Relaxed structures: I41/a ZrGeO4(001) on P-3m1 Ge2As2Te5(0001)

3 cells of ZrGeO4(001) on 5 of Ge2As2Te5(0001), with [110] along [1-100]; the film is strained by +3.4% and −0.5% in the plane and −1.1% along its normal. The learned potential PET-MAD placed the film on the substrate, for up to three pairs of terminations. DFT then relaxed up to 6 Å on each side of the interface, with the rest of the substrate held and the rest of the film rigid, and the same atoms of each slab alone.

The interface (20 As, 41 Ge, 84 O, 50 Te and 21 Zr atoms), relaxed in r2SCAN+rVV10:
216
Lattice="0 7.1205 0 -10.2775 -3.5602 0 0 0 64" pbc="T T F"
Te -8.221 -2.373 6.648
Te -10.276 1.187 6.648
Te -6.165 1.187 6.648
Te -2.054 1.187 6.648
Te -4.11 4.747 6.648
As -8.221 0.002 8.213
As -4.11 0.002 8.213
As 0.001 0.002 8.213
As -6.166 3.562 8.213
As -2.055 3.562 8.213
Te -10.273 -1.186 10.039
Te -6.162 -1.185 10.039
Te -8.218 2.375 10.039
Te -4.107 2.375 10.039
Te -2.051 5.935 10.039
Ge -8.222 -2.373 11.737
Ge -6.167 1.187 11.737
Ge -2.055 1.187 11.737
Ge -4.111 4.747 11.737
Ge 0 4.747 11.737
Te -8.222 0 13.51
Te -4.111 0 13.51
Te 0 0 13.51
Te -6.167 3.56 13.51
Te -2.055 3.56 13.51
Ge -6.167 -1.187 15.284
Ge -8.222 2.373 15.284
Ge -4.111 2.373 15.284
Ge 0 2.373 15.284
Ge -2.055 5.934 15.284
Te -8.222 -2.373 16.985
Te -6.167 1.187 16.985
Te -2.055 1.187 16.985
Te -4.111 4.747 16.985
Te 0 4.747 16.985
As -8.222 0 18.851
As -4.111 0 18.851
As 0 0 18.851
As -6.167 3.56 18.851
As -2.055 3.56 18.851
Te -6.167 -1.187 20.385
Te -8.222 2.373 20.385
Te -4.111 2.373 20.385
Te 0 2.373 20.385
Te -2.055 5.934 20.385
Te -8.222 -2.373 23.52
Te -6.167 1.187 23.52
Te -2.055 1.187 23.52
Te -4.111 4.747 23.52
Te 0 4.747 23.52
As -8.222 0 25.054
As -4.111 0 25.054
As 0 0 25.054
As -6.167 3.56 25.054
As -2.055 3.56 25.054
Te -6.167 -1.187 26.921
Te -8.222 2.373 26.921
Te -4.111 2.373 26.921
Te 0 2.373 26.921
Te -2.055 5.934 26.921
Ge -8.222 -2.373 28.622
Ge -6.167 1.187 28.622
Ge -2.055 1.187 28.622
Ge -4.111 4.747 28.622
Ge 0 4.747 28.622
Te -8.222 0 30.395
Te -4.111 0 30.395
Te 0 0 30.395
Te -6.167 3.56 30.395
Te -2.055 3.56 30.395
Ge -6.167 -1.187 32.169
Ge -8.222 2.373 32.169
Ge -4.111 2.373 32.169
Ge 0 2.373 32.169
Ge -2.055 5.934 32.169
Te -10.272 1.183 33.839
Te -8.22 -2.376 33.85
Te -6.171 1.166 33.915
Te -2.059 1.156 33.908
Te -4.118 4.782 33.877
As -8.152 0.049 35.726
As -4.091 -0.015 35.671
As -0.072 0.048 35.7
As -6.18 3.577 35.836
As -2.046 3.567 35.812
Te -2.014 5.92 37.241
Te -6.209 -1.19 37.277
Te -8.156 2.336 37.305
Te -0.083 2.331 37.294
Te -4.088 2.438 37.312
O -9.056 -2.828 39.968
O -9.296 0.446 39.97
O -2.443 0.458 39.974
O -5.629 0.74 39.971
O -5.869 3.985 39.975
O -2.208 4.266 39.976
Ge -4.038 0.586 40.733
Ge -7.463 4.144 40.728
Ge -0.611 4.143 40.732
Zr -7.462 0.593 40.903
Zr -0.61 0.596 40.909
Zr -4.04 4.125 40.91
O -7.212 -1.405 41.599
O -4.284 -0.988 41.595
O -3.79 2.145 41.625
O -7.715 2.58 41.611
O -0.855 2.581 41.617
O -0.367 5.715 41.599
O -9.505 -2.775 42.633
O -8.846 0.388 42.632
O -1.991 0.386 42.634
O -6.08 0.783 42.632
O -5.421 3.944 42.635
O -2.655 4.341 42.635
Ge -9.176 -1.193 43.395
Zr -5.75 -1.197 43.438
Zr -9.175 2.366 43.441
Ge -5.75 2.362 43.4
Zr -2.324 2.364 43.446
Ge -2.323 5.923 43.392
O -7.675 -1.555 44.278
O -3.824 -0.836 44.278
O -4.251 2.005 44.286
O -7.25 2.722 44.284
O -0.396 2.723 44.285
O -0.824 5.565 44.279
O -5.978 0.232 45.194
O -8.948 0.937 45.194
O -2.096 0.937 45.194
O -9.404 3.793 45.194
O -2.552 3.793 45.194
O -5.522 4.498 45.194
Zr -4.037 0.583 46.044
Zr -7.462 4.143 46.044
Zr -0.611 4.143 46.044
Ge -7.463 0.583 46.104
Ge -0.611 0.583 46.104
Ge -4.037 4.143 46.104
O -7.795 -0.977 46.916
O -7.135 2.142 46.919
O -0.284 2.142 46.919
O -4.369 2.584 46.916
O -3.71 5.703 46.919
O -0.944 6.144 46.916
O -5.424 0.363 47.8
O -9.506 0.804 47.801
O -2.654 0.804 47.801
O -8.85 3.923 47.8
O -1.998 3.923 47.8
O -6.08 4.365 47.801
Ge -5.749 -1.197 48.616
Ge -9.175 2.363 48.616
Ge -2.323 2.363 48.616
Zr -9.176 -1.195 48.675
Zr -5.75 2.365 48.675
Zr -2.324 5.925 48.675
O -7.235 -0.844 49.524
O -7.69 2.01 49.525
O -0.839 2.01 49.525
O -3.809 2.716 49.524
O -4.264 5.57 49.525
O -0.383 6.276 49.524
O -8.948 -2.623 50.414
O -9.404 0.232 50.413
O -2.552 0.232 50.413
O -5.522 0.937 50.414
O -5.978 3.793 50.413
O -2.096 4.498 50.414
Zr -7.462 0.583 51.263
Ge -4.037 0.583 51.323
Zr -0.611 0.583 51.263
Ge -7.463 4.143 51.323
Zr -4.037 4.143 51.263
Ge -0.611 4.143 51.323
O -7.135 -1.418 52.139
O -4.369 -0.977 52.135
O -3.71 2.142 52.139
O -7.795 2.584 52.135
O -0.944 2.584 52.135
O -0.284 5.703 52.139
O -9.506 -2.765 53.039
O -8.849 0.372 53.04
O -1.997 0.372 53.04
O -6.08 0.795 53.039
O -5.423 3.933 53.04
O -2.654 4.356 53.039
Ge -9.176 -1.197 53.836
Ge -5.75 2.363 53.836
Ge -2.324 5.924 53.836
Zr -5.752 -1.197 53.902
Zr -9.178 2.363 53.902
Zr -2.326 2.363 53.902
O -7.67 -1.561 54.699
O -3.832 -0.834 54.698
O -4.245 1.999 54.699
O -7.257 2.726 54.698
O -0.406 2.726 54.698
O -0.819 5.559 54.699
O -5.961 0.295 55.715
O -8.966 0.869 55.715
O -2.115 0.869 55.715
O -9.387 3.855 55.715
O -2.535 3.855 55.715
O -5.541 4.429 55.715
Zr -4.038 0.581 56.418
Zr -7.463 4.141 56.418
Zr -0.612 4.141 56.418
Ge -7.464 0.581 56.666
Ge -0.612 0.581 56.666
Ge -4.038 4.141 56.666
O -3.898 -1.328 57.346
O -7.604 -1.07 57.347
O -7.324 2.233 57.346
O -0.473 2.232 57.346
O -4.178 2.49 57.347
O -0.752 6.05 57.347

The strained slab of I41/a ZrGeO4(001) alone (21 Ge, 84 O and 21 Zr atoms), relaxed in r2SCAN+rVV10:
126
Lattice="0 7.1205 0 -10.2775 -3.5602 0 0 0 30.72" pbc="T T F"
O -9.061 -2.852 6.668
O -9.284 0.44 6.668
O -2.432 0.441 6.669
O -5.635 0.708 6.668
O -5.858 4.001 6.669
O -2.209 4.268 6.668
Ge -4.034 0.574 7.419
Ge -7.46 4.135 7.419
Ge -0.608 4.135 7.419
Zr -7.46 0.574 7.617
Zr -0.608 0.574 7.618
Zr -4.034 4.134 7.618
O -7.217 -1.423 8.307
O -4.276 -0.989 8.308
O -3.791 2.137 8.306
O -7.702 2.572 8.307
O -0.85 2.572 8.307
O -0.366 5.698 8.307
O -9.505 -2.789 9.341
O -8.839 0.378 9.341
O -1.988 0.378 9.341
O -6.079 0.772 9.341
O -5.414 3.938 9.341
O -2.653 4.332 9.341
Ge -9.171 -1.206 10.1
Zr -5.746 -1.205 10.146
Zr -9.172 2.355 10.146
Ge -5.745 2.355 10.1
Zr -2.32 2.355 10.146
Ge -2.32 5.915 10.1
O -7.672 -1.564 10.986
O -3.819 -0.847 10.986
O -4.246 1.996 10.986
O -7.245 2.713 10.987
O -0.393 2.713 10.987
O -0.82 5.556 10.986
O -5.974 0.223 11.899
O -8.943 0.928 11.9
O -2.092 0.928 11.9
O -9.4 3.783 11.899
O -2.548 3.783 11.899
O -5.518 4.488 11.9
Zr -4.032 0.573 12.749
Zr -7.458 4.133 12.749
Zr -0.606 4.133 12.749
Ge -7.459 0.573 12.809
Ge -0.607 0.573 12.809
Ge -4.033 4.134 12.809
O -7.791 -0.986 13.621
O -7.131 2.133 13.625
O -0.279 2.133 13.625
O -4.365 2.574 13.621
O -3.705 5.693 13.625
O -0.939 6.134 13.621
O -5.42 0.353 14.506
O -9.502 0.795 14.506
O -2.65 0.795 14.506
O -8.846 3.913 14.506
O -1.994 3.913 14.506
O -6.076 4.355 14.506
Ge -5.745 -1.207 15.322
Ge -9.17 2.354 15.322
Ge -2.319 2.353 15.322
Zr -9.171 -1.205 15.381
Zr -5.745 2.355 15.381
Zr -2.32 5.915 15.381
O -7.23 -0.854 16.23
O -7.686 2 16.23
O -0.834 2 16.23
O -3.804 2.706 16.23
O -4.26 5.561 16.23
O -0.379 6.266 16.23
O -8.943 -2.633 17.119
O -9.4 0.223 17.119
O -2.548 0.223 17.119
O -5.518 0.928 17.119
O -5.974 3.783 17.119
O -2.092 4.488 17.119
Zr -7.458 0.573 17.969
Ge -4.033 0.573 18.029
Zr -0.606 0.573 17.969
Ge -7.459 4.134 18.029
Zr -4.032 4.133 17.969
Ge -0.607 4.134 18.029
O -7.131 -1.428 18.844
O -4.365 -0.987 18.841
O -3.705 2.133 18.844
O -7.791 2.574 18.841
O -0.939 2.574 18.841
O -0.279 5.693 18.844
O -9.502 -2.775 19.745
O -8.844 0.363 19.745
O -1.993 0.362 19.745
O -6.076 0.786 19.745
O -5.419 3.923 19.745
O -2.65 4.346 19.745
Ge -9.171 -1.207 20.542
Ge -5.745 2.353 20.542
Ge -2.32 5.914 20.542
Zr -5.747 -1.207 20.607
Zr -9.173 2.354 20.607
Zr -2.321 2.353 20.607
O -7.666 -1.571 21.405
O -3.827 -0.844 21.403
O -4.24 1.989 21.405
O -7.253 2.716 21.403
O -0.401 2.716 21.403
O -0.815 5.55 21.405
O -5.957 0.285 22.421
O -8.962 0.86 22.421
O -2.11 0.86 22.421
O -9.383 3.845 22.421
O -2.531 3.845 22.421
O -5.536 4.42 22.421
Zr -4.033 0.571 23.124
Zr -7.459 4.131 23.124
Zr -0.607 4.131 23.124
Ge -7.46 0.571 23.371
Ge -0.608 0.571 23.371
Ge -4.034 4.131 23.371
O -3.894 -1.337 24.052
O -7.6 -1.08 24.052
O -7.32 2.223 24.052
O -0.468 2.223 24.052
O -4.174 2.48 24.052
O -0.748 6.04 24.052
